Relaxed structures: Mo3Hf on amorphous SiO2

The learned potential PET-MAD made the oxide and the electrode by melting and quenching. DFT then relaxed the atoms toward forces of 0.1 eV/Å.

A periodic stack of oxide and electrode (Hf18Mo52O68Si34), relaxed in r2SCAN:
172
Lattice="10.5 0 0 0 10.5 0 0 0 25.1809" pbc="T T T"
Si 6.392 5.263 0.547
O 5.196 9.881 0.559
Si 3.884 0.372 0.681
Si 3.548 6.308 0.712
O 8.797 3.078 0.855
O 7.756 10.283 0.921
O 5.088 6.039 1.006
O 2.61 9.926 0.968
O 2.705 4.951 1.065
Si 0.034 7.556 1.087
O 0.404 5.989 1.23
O 8.916 7.588 1.223
O 0.653 3.3 1.683
O 3.091 7.446 1.736
O 3.909 1.514 1.812
O 7.457 5.279 1.777
Si 1.285 4.793 1.864
Si 2.389 8.834 2.132
Si 9.692 2.733 2.198
O 0.794 8.482 2.199
Si 8.094 6.671 2.291
Si 8.086 0.429 2.391
O 9.593 1.089 2.372
O 7.207 1.747 2.712
O 5.316 3.541 2.834
O 6.877 7.531 2.91
Si 4.154 2.399 3.125
O 9.184 6.39 3.439
O 3.144 9.454 3.432
O 1.318 4.967 3.481
O 9.31 3.468 3.597
O 7.743 9.879 3.597
Si 6.347 2.63 3.749
O 2.864 3.015 3.795
Si 6.983 8.546 4.158
O 5.106 1.646 4.259
Si 1.8 3.904 4.629
O 5.456 8.716 4.713
O 3.025 7.305 4.759
Si 3.789 8.752 4.766
O 7.128 3.419 4.895
Si 9.275 6.708 5.005
Si 8.764 3.559 5.225
O 8.041 7.848 5.283
O 0.317 7.02 5.402
O 0.963 2.842 5.465
O 2.281 5.03 5.768
O 8.88 5.295 5.759
Si 1.928 6.742 5.903
O 3.311 9.562 6.088
Mo 10.207 2.548 7.078
Hf 2.308 0.38 7.315
Hf 2.882 4.527 7.834
Mo 5.816 5.303 7.922
Mo 2.869 7.893 7.882
Mo 5.098 2.14 8.01
Hf 9.477 5.364 8.006
Hf 6.984 8.184 8.054
Mo 7.852 0.907 8.172
Mo 0.174 8.763 8.799
Mo 4.962 9.887 8.915
Mo 7.913 3.222 9.044
Mo 0.115 0.874 9.091
Mo 0.635 3.456 9.147
Mo 4.369 6.736 9.36
Mo 3.184 1.917 9.544
Mo 1.336 6.405 9.573
Mo 5.15 3.853 9.815
Mo 2.33 9.419 9.774
Mo 8.795 7.372 9.88
Mo 7.029 5.737 10.013
Mo 8.317 9.934 10.112
Mo 6.097 1.254 10.199
Mo 8.995 1.875 10.849
Mo 2.499 4.434 10.854
Hf 5.881 8.579 11.204
Hf 9.778 4.786 11.262
Mo 0.225 7.8 11.54
Mo 3.667 0.146 11.588
Mo 0.736 10.421 11.58
Mo 1.372 2.283 11.651
Hf 4.707 5.667 11.936
Mo 7.185 3.483 12.104
Mo 2.928 8.219 12.277
Hf 4.529 2.517 12.434
Mo 6.801 0.526 12.567
Mo 8.764 9.197 12.604
Hf 7.578 6.437 12.721
Mo 1.733 6.18 12.892
Hf 9.63 1.471 13.545
Mo 0.626 3.984 13.784
Mo 2.132 1.426 14.08
Mo 3.061 4.253 14.137
Mo 4.833 7.121 14.113
Mo 1.017 9.586 14.125
Hf 4.429 10.117 14.144
Mo 5.829 4.471 14.213
Mo 8.672 4.339 14.545
Hf 9.822 7.23 14.543
Mo 6.983 8.848 14.474
Mo 6.873 1.883 14.579
Mo 2.487 7.777 15.206
Mo 4.402 2.275 15.54
Mo 8.861 10.025 15.493
Mo 7.016 6.369 15.643
Mo 1.141 5.523 15.83
Mo 9.126 2.568 16.159
Mo 0.359 0.782 16.276
Mo 4.183 5.299 16.404
Mo 4.918 8.132 16.358
Mo 6.685 3.696 16.618
Hf 2.796 10.288 16.646
Hf 1.876 3.132 16.71
Mo 0.229 8.419 16.814
Hf 6.264 0.342 17.01
Hf 9.239 5.538 17.187
Mo 8.072 8.2 17.204
Mo 4.594 3.238 17.821
Hf 2.253 6.659 17.966
Hf 6.066 6.118 18.218
O 6.828 0.842 18.862
O 9.204 1.779 19.55
O 1.589 1.917 19.765
Si 7.193 8.461 19.821
Si 7.643 1.563 20.022
O 4.328 2.618 20.148
O 1.452 6.038 20.202
O 6.513 6.885 20.205
Si 0.041 2.146 20.35
O 6.936 3.008 20.364
O 10.451 3.763 20.656
Si 2.853 2.233 20.777
O 6.019 9.347 20.771
Si 5.532 3.317 21.074
O 5.248 4.911 21.104
Si 1.185 4.645 21.172
O 8.244 8.744 21.165
O 7.603 0.811 21.479
O 2.416 3.643 21.481
Si 6.182 6.142 21.615
O 0.036 1.291 21.699
Si 1.5 6.939 21.659
O 3.161 1.02 21.778
O 3.057 7.245 21.777
Si 7.167 9.788 21.869
O 0.643 8.213 22.1
O 7.55 5.521 22.208
O 0.995 5.604 22.475
O 5.434 2.782 22.597
O 5.438 7.123 22.661
Si 3.961 7.669 23.053
Si 3.047 0.218 23.181
Si 0.059 0.766 23.209
O 3.797 9.278 23.152
O 9.033 7.324 23.332
Si 10.175 8.431 23.415
O 9.598 9.962 23.405
O 1.484 0.093 23.509
O 7.886 2.868 23.511
O 6.842 9.698 23.497
Si 8.352 5.909 23.574
Si 6.341 2.753 23.941
O 10.276 2.072 24.125
O 9.409 4.762 24.059
O 3.653 1.067 24.409
O 3.418 6.883 24.364
Si 9.151 3.198 24.463
O 7.178 6.154 24.639
O 6.235 1.402 24.752
O 0.46 8.126 24.804
O 5.942 3.905 24.994
Si 6.57 10.356 24.979

A periodic stack of oxide and electrode (Hf18Mo52O68Si34), relaxed in r2SCAN:
172
Lattice="10.5 0 0 0 10.5 0 0 0 27.0172" pbc="T T T"
O 7.071 7.334 0.244
O 5.568 5.125 0.381
O 2.299 7.142 0.451
Si 3.538 8.166 0.648
Si 5.295 3.567 0.712
O 9.285 3.742 1.034
Si 6.051 6.464 1.147
O 6.703 2.95 1.182
Si 0.236 4.447 1.182
O 8.081 9.521 1.305
O 4.746 7.388 1.398
O 1.421 3.41 1.519
O 3.199 9.447 1.564
O 4.135 3.482 1.844
Si 8.129 3.01 1.908
O 8.61 1.501 2.108
O 2.624 1.358 2.412
Si 2.701 2.962 2.374
O 0.094 5.522 2.379
O 6.809 6.046 2.525
Si 8.581 10.458 2.506
O 10.095 10.043 2.868
Si 3.054 10.374 2.855
O 7.901 3.766 3.334
O 4.395 0.051 3.753
Si 7.466 5.264 3.788
Si 10.393 6.132 3.849
O 0.239 7.688 3.786
O 1.986 9.669 3.839
O 7.664 10.296 3.836
O 2.587 3.616 3.851
Si 0.447 9.246 3.971
O 8.84 5.966 4.312
O 5.253 7.596 4.653
O 0.572 1.699 4.883
O 0.991 5.493 4.861
O 6.33 5.206 4.973
Si 2.32 4.613 5.089
Si 4.48 0.433 5.326
Si 7.34 0.123 5.384
O 3.661 5.475 5.39
O 5.989 1.039 5.531
Si 5.115 6.165 5.455
O 10.461 9.663 5.474
O 3.234 1.374 5.742
Si 10.232 0.695 5.913
Si 1.785 2.031 5.97
O 8.631 0.905 6.055
Si 5.534 8.444 6.053
O 6.981 9.18 6.075
O 4.384 9.573 6.227
O 1.98 3.586 6.314
O 5.332 7.026 6.92
O 0.837 1.189 7.112
Mo 0.276 7.055 8.762
Hf 1.097 1.041 9.269
Hf 7.495 2.421 9.342
Mo 4.888 6.949 9.265
Mo 8.551 7.666 9.383
Mo 3.409 9.195 9.351
Mo 0.987 4.727 9.586
Mo 3.443 4.704 9.637
Mo 6.282 5.031 9.631
Mo 8.758 5.226 9.62
Mo 4.315 0.965 9.662
Mo 8.944 0.099 9.948
Mo 0.487 8.992 10.419
Mo 6.22 9.54 10.377
Mo 2.318 6.98 10.607
Mo 9.895 3.161 10.813
Mo 5.428 2.911 10.939
Mo 2.681 2.576 10.97
Mo 6.915 7.125 11.342
Mo 2.622 10.029 11.511
Hf 10.073 6.391 11.739
Mo 4.53 8.257 11.851
Mo 8.679 9.139 11.895
Hf 4.482 5.33 12.011
Mo 4.86 0.669 12.2
Hf 0.219 0.959 12.195
Hf 7.68 1.401 12.218
Hf 7.632 4.562 12.331
Mo 1.726 4.609 12.389
Mo 0.601 8.82 13.165
Mo 6.42 9.315 13.347
Mo 3.18 2.455 13.445
Mo 2.69 7.23 13.373
Mo 10.199 3.551 13.584
Mo 5.619 3.211 13.66
Mo 8.471 7.619 14.041
Hf 3.367 9.83 14.316
Hf 5.688 6.596 14.436
Mo 0.665 6.234 14.486
Mo 8.767 10.105 14.619
Mo 5.864 1.016 14.825
Mo 8.424 2.174 14.805
Mo 3.683 4.889 14.965
Hf 0.969 1.293 15.074
Mo 8.946 5.121 15.11
Mo 0.582 8.758 15.544
Mo 1.398 4.228 15.915
Mo 3.801 2.217 15.968
Hf 6.455 3.778 16.362
Hf 2.904 7.363 16.378
Mo 7.636 6.776 16.481
Hf 5.719 9.212 16.5
Mo 9.661 3.263 16.792
Mo 2.774 0.052 16.872
Mo 7.546 0.919 17.006
Mo 10.225 0.629 17.306
Mo 5.257 6.183 17.46
Hf 0.058 6.359 17.5
Mo 8.575 8.958 17.483
Mo 3.488 4.395 17.613
Mo 5.148 1.614 17.948
Mo 1.127 9.015 18.034
Hf 1.773 2.239 18.253
Mo 8.013 5.175 18.278
Mo 6.46 7.923 18.881
Hf 8.159 2.527 19.029
Hf 3.926 9.469 19.139
O 9.643 5.917 19.347
Mo 6.827 10.347 19.334
Mo 9.278 10.083 19.419
Hf 5.604 4.157 19.515
Si 0.846 8.124 20.142
O 1.32 1.795 20.613
O 0.432 4.261 20.826
Si 10.186 5.695 20.85
O 3.319 10.358 20.828
O 9.229 2.341 21.133
O 0.827 6.8 21.147
O 10.249 9.07 21.121
Si 0.263 2.799 21.435
O 5.714 3.915 21.515
Si 2.335 0.822 21.585
Si 8.125 1.031 21.603
O 8.953 5.774 21.88
O 3.139 1.981 22.387
O 1.311 0.036 22.594
O 7.109 1.877 22.551
Si 10.37 9.784 22.589
O 9.129 0.299 22.708
Si 6.372 3.291 22.84
O 6.644 6.81 22.801
O 3.808 7.108 22.794
O 0.788 2.881 22.981
O 2.866 4.575 23.115
Si 7.942 5.868 23.138
Si 2.383 3.048 23.354
O 7.433 4.376 23.489
Si 5.281 7.213 23.568
O 10.271 8.689 23.751
Si 3.309 5.934 23.864
O 5.299 2.934 24.005
O 5.517 8.684 24.202
O 8.762 6.576 24.36
O 4.794 6.007 24.615
O 2.817 2.594 24.846
O 2.139 6.272 24.92
Si 9.511 7.9 24.931
O 4.514 0.544 24.977
Si 4.385 2.158 25.06
Si 5.024 9.597 25.448
O 8.487 8.875 25.713
O 0.136 7.545 26.027
O 3.866 8.738 26.19
Si 1.346 6.533 26.302
O 4.782 2.663 26.526
O 6.214 9.785 26.534
O 0.674 5.162 26.829
Si 7.481 8.881 26.968

A periodic stack of oxide and electrode (Hf18Mo52O68Si34), relaxed in r2SCAN:
172
Lattice="10.5 0 0 0 10.5 0 0 0 26.7417" pbc="T T T"
O 4.713 1.231 0.061
O 5.241 8.637 0.299
Si 9.071 7.451 1.006
O 7.569 8.029 1.148
O 2.641 0.082 1.22
Si 5.457 1.314 1.496
O 9.375 5.917 1.469
Si 6.261 8.896 1.538
O 6.421 0.032 1.651
O 6.016 2.851 1.8
O 1.523 5.883 2.029
O 3.612 4.194 2.084
O 9.961 8.273 2.05
O 0.357 0.057 2.354
Si 1.891 0.51 2.587
Si 0.002 5.527 2.581
O 4.272 1.561 2.654
Si 4.672 3.161 2.734
Si 2.9 5.481 2.802
O 10.376 3.946 2.889
O 4.084 6.558 3.009
O 5.758 8.427 3.003
O 1.614 2.044 3.097
Si 10.014 9.445 3.136
O 8.535 10.053 3.499
O 2.568 10.13 3.742
Si 0.347 2.738 3.853
O 10.208 6.318 3.969
Si 5.221 7.235 3.961
O 9.55 1.846 4.228
O 4.872 3.639 4.253
O 2.376 5.136 4.275
O 6.495 6.274 4.386
O 0.173 9.083 4.562
Si 8.512 0.687 4.664
O 7.007 1.254 4.898
O 4.606 0.047 5.205
O 0.873 3.288 5.299
Si 2.979 10.373 5.279
O 4.66 7.603 5.421
Si 9.865 6.198 5.542
Si 1.807 4.561 5.651
O 8.556 5.22 5.662
Si 7.01 5.722 5.833
Si 5.785 0.862 5.914
Si 4.724 3.682 5.853
O 2.175 1.048 6.008
O 2.725 8.973 6.103
O 9.063 10.459 6.051
O 9.366 7.639 6.187
Si 10.262 9.153 6.194
O 0.741 5.643 6.273
O 3.235 4.138 6.391
O 5.978 4.557 6.374
O 5 2.212 6.471
Si 3.942 8.059 6.859
O 6.421 0.06 7.138
O 6.982 6.6 7.189
Hf 0.982 1.155 7.725
Mo 1.496 8.968 8.02
Mo 8.467 0.423 8.221
Hf 8.108 7.973 8.277
Mo 3.497 2.197 8.416
Hf 6.648 5.194 8.997
Hf 5.572 10.317 9.011
Mo 0.653 7.014 9.272
Mo 3.797 8.027 9.256
Mo 10.324 4.659 9.587
Mo 10.017 9.641 9.585
Mo 2.824 0.137 9.716
Mo 9.568 2.202 9.674
Hf 3.082 5.383 9.837
Mo 6.986 2.108 10.054
Mo 1.742 2.871 10.17
Mo 4.56 2.633 10.448
Mo 8.583 6.76 10.515
Mo 5.749 7.414 10.471
Mo 7.519 9.56 10.857
Mo 1.796 8.256 11.098
Mo 0.96 0.516 11.378
Hf 8.248 4.112 11.54
Mo 5.604 4.947 11.693
Mo 0.858 5.717 11.68
Mo 8.724 1.094 11.817
Hf 4.733 9.75 11.94
Mo 9.512 8.717 12.215
Mo 3.259 4.131 12.406
Mo 3.602 6.974 12.453
Mo 2.955 1.56 12.717
Hf 0.392 3.095 12.708
Hf 6.039 2.097 12.777
Hf 6.831 7.296 12.921
Mo 10.496 0.333 13.733
Mo 0.862 7.88 13.713
Hf 9.374 5.776 13.876
Mo 2.617 9.682 13.939
Hf 7.344 10.121 14.046
Mo 8.578 2.601 14.236
Mo 6.799 4.509 14.248
Mo 1.67 5.129 14.273
Mo 4.647 5.891 14.595
Mo 4.199 3.35 14.673
Mo 4.952 8.534 14.717
Mo 4.72 0.617 14.84
Mo 2.055 1.769 15.317
Mo 9.159 8.593 15.263
Mo 2.695 7.293 15.526
Mo 0.102 3.375 15.739
Mo 6.681 2.123 15.833
Hf 7.094 7.01 15.98
Mo 9.432 0.563 16.109
Mo 1.176 9.514 16.101
Mo 0.062 6.569 16.256
Mo 2.501 4.472 16.642
Mo 8.392 4.627 16.665
Mo 5.368 4.594 16.793
Mo 3.609 9.776 16.915
Mo 4.137 1.846 17.092
Mo 4.478 7.227 17.247
Hf 6.577 9.94 17.231
Mo 8.841 2.36 17.517
Mo 1.655 7.303 17.926
Hf 1.289 1.413 17.973
Hf 9.814 9.27 18.27
Mo 6.431 3.085 18.379
Hf 0.21 4.667 18.392
Mo 7.011 5.571 18.453
Hf 3.586 3.888 18.903
O 7.527 9.527 19.147
O 0.361 0.109 19.632
Si 0.027 6.979 19.809
O 6.77 7.173 20.238
O 9.276 8.145 20.29
Si 7.699 8.563 20.428
O 1.324 7.768 20.689
O 4.153 7.664 20.822
O 5.214 5.168 21.127
O 2.714 5.61 21.101
Si 0.475 0.475 21.185
O 0.929 2.06 21.195
Si 5.492 6.795 21.174
Si 2.651 7.229 21.365
O 3.287 3.265 21.558
Si 3.842 4.751 21.9
O 7.248 9.067 21.936
O 9.667 0.18 22.177
Si 1.801 2.932 22.224
O 1.451 10.162 22.275
O 1.016 4.282 22.723
O 5.864 7.06 22.721
O 2.643 7.389 22.991
Si 6.751 8.281 23.301
Si 0.187 10.068 23.347
O 3.938 5.134 23.458
O 2.16 2.127 23.56
O 10.423 8.592 23.939
O 8.017 7.66 24.065
Si 0.655 4.801 24.244
O 9.95 5.893 24.221
Si 3.138 6.385 24.172
O 5.812 9.041 24.4
O 0.267 0.651 24.575
Si 9.509 7.421 24.612
Si 1.195 1.964 24.848
O 1.894 5.64 24.895
O 0.402 3.392 25.057
O 4.022 7.229 25.214
Si 4.665 8.693 25.527
O 3.491 9.831 25.525
O 2.198 1.681 26.058
O 9.538 7.605 26.211
Si 3.248 0.567 26.559
